Relaxed structures: amorphous Ti0.7Sr0.3O1.7 on 4H-SiC

The learned potential PET-MAD made the insulator by melting and quenching. DFT then relaxed each cell, the stacks only partly.

A periodic stack with two interfaces, and hydrogen caps where the channel is cut (C120H24O73Si120Sr11Ti25), relaxed in r2SCAN:
373
Lattice="9.2284 5.328 0 -9.2284 5.328 0 0 0 45.6234" pbc="T T T"
Si -4.621 2.719 -0.004
Si -3.081 5.343 0.005
Si 0.001 5.34 0.043
Si 9.192 5.31 0.012
Si 3.071 5.356 0.04
Si -1.531 7.986 0.031
Si 1.523 7.988 0.005
C -3.076 1.793 0.57
C -0.011 1.773 0.61
C 3.064 1.777 0.577
C 1.542 4.436 0.634
C -1.543 4.464 0.634
C 4.613 4.458 0.601
C -3.086 7.118 0.607
C 3.08 7.131 0.633
C 1.524 9.769 0.601
C 7.671 4.436 0.659
C -4.618 4.469 0.656
C -0.002 7.105 0.652
Si -3.075 1.778 2.494
Si -0.002 1.774 2.506
Si 3.073 1.774 2.497
Si -4.615 4.445 2.523
Si -1.54 4.444 2.518
Si 1.539 4.436 2.52
Si 4.616 4.443 2.509
Si 7.686 4.439 2.528
Si -3.079 7.105 2.509
Si 0 7.103 2.528
Si 3.078 7.111 2.517
Si 1.537 9.766 2.506
C -1.538 0.888 3.142
C 1.538 0.888 3.142
C -6.152 3.552 3.142
C -3.076 3.552 3.142
C 0 3.552 3.142
C 3.076 3.552 3.142
C 6.152 3.552 3.142
C -4.614 6.216 3.142
C -1.538 6.216 3.142
C 1.538 6.216 3.142
C 4.614 6.216 3.142
C 0 8.88 3.142
Si -1.538 0.888 5.036
Si 1.538 0.888 5.036
Si -6.152 3.552 5.036
Si -3.076 3.552 5.036
Si 0 3.552 5.036
Si 3.076 3.552 5.036
Si 6.152 3.552 5.036
Si -4.614 6.216 5.036
Si -1.538 6.216 5.036
Si 1.538 6.216 5.036
Si 4.614 6.216 5.036
Si 0 8.88 5.036
C -3.076 1.776 5.666
C 0 1.776 5.666
C 3.076 1.776 5.666
C -7.69 4.44 5.666
C -4.614 4.44 5.666
C -1.538 4.44 5.666
C 1.538 4.44 5.666
C 4.614 4.44 5.666
C 7.69 4.44 5.666
C -3.076 7.104 5.666
C 0 7.104 5.666
C 3.076 7.104 5.666
Si -3.076 1.776 7.554
Si 0 1.776 7.554
Si 3.076 1.776 7.554
Si -7.69 4.44 7.554
Si -4.614 4.44 7.554
Si -1.538 4.44 7.554
Si 1.538 4.44 7.554
Si 4.614 4.44 7.554
Si 7.69 4.44 7.554
Si -3.076 7.104 7.554
Si 0 7.104 7.554
Si 3.076 7.104 7.554
C 0 0 8.178
C -4.614 2.664 8.178
C -1.538 2.664 8.178
C 1.538 2.664 8.178
C 4.614 2.664 8.178
C -6.152 5.328 8.178
C -3.076 5.328 8.178
C 0 5.328 8.178
C 3.076 5.328 8.178
C 6.152 5.328 8.178
C -1.538 7.992 8.178
C 1.538 7.992 8.178
Si 0 0 10.071
Si -4.614 2.664 10.071
Si -1.538 2.664 10.071
Si 1.538 2.664 10.071
Si 4.614 2.664 10.071
Si -6.152 5.328 10.071
Si -3.076 5.328 10.071
Si 0 5.328 10.071
Si 3.076 5.328 10.071
Si 6.152 5.328 10.071
Si -1.538 7.992 10.071
Si 1.538 7.992 10.071
C -3.076 1.776 10.702
C 0 1.776 10.702
C 3.076 1.776 10.702
C -7.69 4.44 10.702
C -4.614 4.44 10.702
C -1.538 4.44 10.702
C 1.538 4.44 10.702
C 4.614 4.44 10.702
C 7.69 4.44 10.702
C -3.076 7.104 10.702
C 0 7.104 10.702
C 3.076 7.104 10.702
H -3.076 1.776 11.772
H 0 1.776 11.772
H 3.076 1.776 11.772
H -7.69 4.44 11.772
H -4.614 4.44 11.772
H -1.538 4.44 11.772
H 1.538 4.44 11.772
H 4.614 4.44 11.772
H 7.69 4.44 11.772
H -3.076 7.104 11.772
H 0 7.104 11.772
H 3.076 7.104 11.772
H -3.076 1.776 15.632
H 0 1.776 15.632
H 3.076 1.776 15.632
H -7.69 4.44 15.632
H -4.614 4.44 15.632
H -1.538 4.44 15.632
H 1.538 4.44 15.632
H 4.614 4.44 15.632
H 7.69 4.44 15.632
H -3.076 7.104 15.632
H 0 7.104 15.632
H 3.076 7.104 15.632
C -3.076 1.776 16.702
C 0 1.776 16.702
C 3.076 1.776 16.702
C -7.69 4.44 16.702
C -4.614 4.44 16.702
C -1.538 4.44 16.702
C 1.538 4.44 16.702
C 4.614 4.44 16.702
C 7.69 4.44 16.702
C -3.076 7.104 16.702
C 0 7.104 16.702
C 3.076 7.104 16.702
Si 0 0 17.333
Si -4.614 2.664 17.333
Si -1.538 2.664 17.333
Si 1.538 2.664 17.333
Si 4.614 2.664 17.333
Si -6.152 5.328 17.333
Si -3.076 5.328 17.333
Si 0 5.328 17.333
Si 3.076 5.328 17.333
Si 6.152 5.328 17.333
Si -1.538 7.992 17.333
Si 1.538 7.992 17.333
C 0 0 19.227
C -4.614 2.664 19.227
C -1.538 2.664 19.227
C 1.538 2.664 19.227
C 4.614 2.664 19.227
C -6.152 5.328 19.227
C -3.076 5.328 19.227
C 0 5.328 19.227
C 3.076 5.328 19.227
C 6.152 5.328 19.227
C -1.538 7.992 19.227
C 1.538 7.992 19.227
Si -3.076 1.776 19.85
Si 0 1.776 19.85
Si 3.076 1.776 19.85
Si -7.69 4.44 19.85
Si -4.614 4.44 19.85
Si -1.538 4.44 19.85
Si 1.538 4.44 19.85
Si 4.614 4.44 19.85
Si 7.69 4.44 19.85
Si -3.076 7.104 19.85
Si 0 7.104 19.85
Si 3.076 7.104 19.85
C -3.076 1.776 21.738
C 0 1.776 21.738
C 3.076 1.776 21.738
C -7.69 4.44 21.738
C -4.614 4.44 21.738
C -1.538 4.44 21.738
C 1.538 4.44 21.738
C 4.614 4.44 21.738
C 7.69 4.44 21.738
C -3.076 7.104 21.738
C 0 7.104 21.738
C 3.076 7.104 21.738
Si -1.538 0.888 22.369
Si 1.538 0.888 22.369
Si -6.152 3.552 22.369
Si -3.076 3.552 22.369
Si 0 3.552 22.369
Si 3.076 3.552 22.369
Si 6.152 3.552 22.369
Si -4.614 6.216 22.369
Si -1.538 6.216 22.369
Si 1.538 6.216 22.369
Si 4.614 6.216 22.369
Si 0 8.88 22.369
C -1.538 0.888 24.262
C 1.538 0.888 24.262
C -6.152 3.552 24.262
C -3.076 3.552 24.262
C 0 3.552 24.262
C 3.076 3.552 24.262
C 6.152 3.552 24.262
C -4.614 6.216 24.262
C -1.538 6.216 24.262
C 1.538 6.216 24.262
C 4.614 6.216 24.262
C 0 8.88 24.262
Si 0.002 1.768 24.873
Si -4.614 4.442 24.903
Si -1.536 4.44 24.871
Si 1.54 4.437 24.863
Si 4.621 4.447 24.905
Si -6.149 7.095 24.892
Si -3.075 7.102 24.898
Si -0.001 7.101 24.893
Si 3.078 7.096 24.886
Si 6.149 7.104 24.91
Si -1.538 9.762 24.937
Si 1.537 9.76 24.899
C 0.014 1.75 26.744
C -1.524 4.432 26.736
C 1.547 4.42 26.726
C -3.077 1.788 26.82
C -4.612 4.441 26.804
C 4.634 4.453 26.795
C -6.142 7.077 26.795
C -3.075 7.088 26.787
C 0.003 7.079 26.786
C 3.078 7.074 26.762
C 1.541 9.734 26.789
C -1.531 9.747 26.872
Si -1.505 2.663 27.332
Si 1.543 2.651 27.32
Si 0.018 5.292 27.343
Si -9.205 5.316 27.442
Si -6.162 5.291 27.433
Si -3.051 5.307 27.413
Si 3.071 5.3 27.388
Si 1.545 7.948 27.393
Si -4.598 8 27.372
Si 4.581 7.992 27.405
Si 6.165 5.353 27.529
Si -1.536 7.939 27.461
O -1.316 2.734 28.969
O 1.544 2.697 28.991
O 4.552 2.803 29.009
O 0.082 5.203 29.014
O 2.897 5.189 29.034
O -2.885 5.275 29.03
O 1.62 7.806 29.039
O 4.395 8.075 29.033
O -6.296 5.191 29.093
O -9.041 5.428 29.07
O 6.192 5.485 29.136
O -1.558 7.722 29.089
Ti -0.041 3.442 30.117
Ti 3.224 3.438 30.102
Ti -6.067 3.53 30.323
Ti -7.768 6.055 30.317
Ti -1.717 6.102 30.266
Ti 1.528 6.286 30.267
Sr -3.076 2.242 30.616
Sr -2.501 9.188 30.813
O 2.888 1.853 30.988
O 0.011 6.742 31.128
O 0.193 1.952 31.172
O -1.281 4.281 31.16
O 1.729 4.42 31.268
O -7.477 4.601 31.343
O 2.668 7.223 31.314
O -4.766 3.898 31.41
O 4.3 4.24 31.376
O -2.842 6.813 31.356
Sr -4.826 6.022 32.479
Ti 3.105 4.486 32.806
O -2.319 1.501 32.985
Sr 0.849 8.048 33.063
Sr -0.536 3.248 33.241
O -1.697 8.84 33.372
O 2.894 2.906 33.718
O 4.932 4.638 33.83
O 2.174 5.677 33.833
O -3.188 6.65 34.24
Ti 6.048 6.048 34.307
O -0.352 6.062 34.442
Ti -2.896 8.564 34.572
O 1.315 9.872 34.996
O -2.048 3.955 35.234
O 0.76 3.526 35.323
Ti -1.964 5.939 35.384
O 5.273 7.227 35.449
O -5.071 4.449 35.533
Ti 1.172 5.578 35.501
Ti 2.778 3.104 35.57
O 6.854 4.963 35.583
O 4.653 2.964 36.119
Ti -6.676 5.001 36.108
O -2.002 7.693 36.138
O 1.609 7.224 36.245
Ti -3.608 3.475 36.356
O 2.749 4.738 36.363
O 2.336 1.534 36.467
Ti -0.591 3.551 36.74
Sr -0.395 9.307 36.771
O -0.28 5.291 36.914
O -3.157 5.537 37.024
Ti -3.703 7.282 37.44
Sr 5.026 5.356 37.481
O -2.218 2.943 37.555
O 2.078 9.449 37.745
Ti 2.581 7.632 37.752
O 4.356 7.981 37.751
O 0.403 2.531 37.888
O -5.202 6.822 38.381
Ti 2.165 2.069 38.561
O -3.051 8.476 38.67
O 8.223 4.868 38.843
O 2.401 6.421 39.052
O 2.393 3.722 39.268
Sr -1.171 1.834 39.56
Sr -5.25 4.813 39.628
O -7.422 6.24 39.802
Ti 7.007 4.282 39.996
O 5.972 5.731 39.978
Ti 2.357 5.069 40.511
O -4.25 3.723 41.521
O 3.701 4.184 41.487
O -0.897 10.075 41.483
O -0.138 2.463 41.611
O 2.659 6.719 41.622
O 0.943 4.902 41.698
O -2.912 8.628 41.734
O -5.025 6.323 41.778
Ti 4.635 2.739 42.173
Sr -7.87 5.926 42.227
Sr 4.991 6.599 42.201
Ti 0.031 3.512 42.968
Ti -4.529 4.649 43.004
Ti 1.664 6.264 43.047
Ti -1.616 9.576 43.063
O 1.394 2.666 43.935
O 6.27 5.274 43.941
O 4.573 2.749 43.975
O -4.612 2.919 43.995
O -1.398 2.866 43.98
O -6.135 5.207 43.959
O -3.135 5.316 43.978
O 0.124 5.309 44.015
O 3.006 5.477 44.013
O 1.471 7.834 43.986
O -1.46 8.025 44.014
O -0.181 10.513 44.002
Si -1.53 2.702 45.605
Si 1.521 2.663 45.608
Si 4.604 2.681 45.605
Si -6.16 5.311 45.605
Si 6.163 5.333 45.612
